Relaxed structures: F-43m CdS(110) on Fm-3m Li2S(110)

1 cell of CdS(110) on 1 of Li2S(110), with [1-10] along [1-10]; the film is strained by −3.5% and −3.5% in the plane and +3.9% along its normal. The learned potential PET-MAD placed the film on the substrate, for up to three pairs of terminations. DFT then relaxed up to 6 Å on each side of the interface, with the rest of the substrate held and the rest of the film rigid, and the same atoms of each slab alone.

The interface (11 Cd, 18 Li and 20 S atoms), relaxed in r2SCAN+rVV10:
49
Lattice="4.0021 0 0 0 5.6598 0 0 0 53.76" pbc="T T F"
S 0.004 0 7.037
Li 2.003 1.264 7.107
Li 2.004 4.395 7.101
Li 0.001 1.399 9.009
S 2.002 2.831 8.967
Li 0 4.262 9.01
S 0.001 0 11.015
Li 2.001 1.413 10.998
Li 2.003 4.248 10.997
Li 0 1.415 12.989
S 2.001 2.83 12.989
Li 0 4.245 12.989
S 0 0 14.99
Li 2.001 1.415 14.99
Li 2.001 4.245 14.99
Li 0 1.415 16.991
S 2.001 2.83 16.991
Li 0 4.245 16.991
S 0 0 18.983
Li 2.001 1.412 18.983
Li 2.001 4.245 18.982
Li 0 1.434 20.971
S 2.001 2.821 20.985
Li 0 4.23 20.954
S 0 0.018 22.924
Li 2.002 4.293 22.881
Li 2.001 1.446 23.114
S 2.001 2.973 24.99
Cd 0 4.5 25.204
Cd 1.999 1.77 27.19
S 4 0.248 27.259
S 1.998 3.06 29.358
Cd 3.999 4.574 29.383
S 3.998 0.243 31.515
Cd 1.997 1.76 31.516
S 1.997 3.073 33.667
Cd 3.998 4.59 33.669
S 3.998 0.243 35.82
Cd 1.997 1.76 35.821
S 1.997 3.073 37.972
Cd 3.998 4.59 37.974
S 3.998 0.243 40.125
Cd 1.997 1.76 40.127
Cd 3.998 4.544 42.222
S 1.997 3.027 42.308
S 3.998 0.248 44.344
Cd 1.998 1.762 44.542
Cd 3.999 4.159 46.072
S 1.998 2.935 46.753

The strained slab of F-43m CdS(110) alone (11 Cd and 11 S atoms), relaxed in r2SCAN+rVV10:
22
Lattice="4.0021 0 0 0 5.6598 0 0 0 35.84" pbc="T T F"
S 1.996 2.926 6.988
Cd 3.997 4.153 7.666
Cd 1.996 1.76 9.199
S 3.998 0.243 9.395
S 1.995 3.025 11.43
Cd 3.996 4.542 11.514
S 3.995 0.242 13.614
Cd 1.994 1.759 13.615
S 1.994 3.072 15.766
Cd 3.995 4.589 15.768
S 3.995 0.242 17.919
Cd 1.994 1.759 17.92
S 1.994 3.072 20.072
Cd 3.995 4.589 20.073
S 3.995 0.242 22.224
Cd 1.994 1.759 22.226
Cd 3.996 4.543 24.321
S 1.995 3.027 24.407
S 3.996 0.247 26.443
Cd 1.995 1.761 26.641
Cd 3.996 4.158 28.17
S 1.995 2.934 28.852
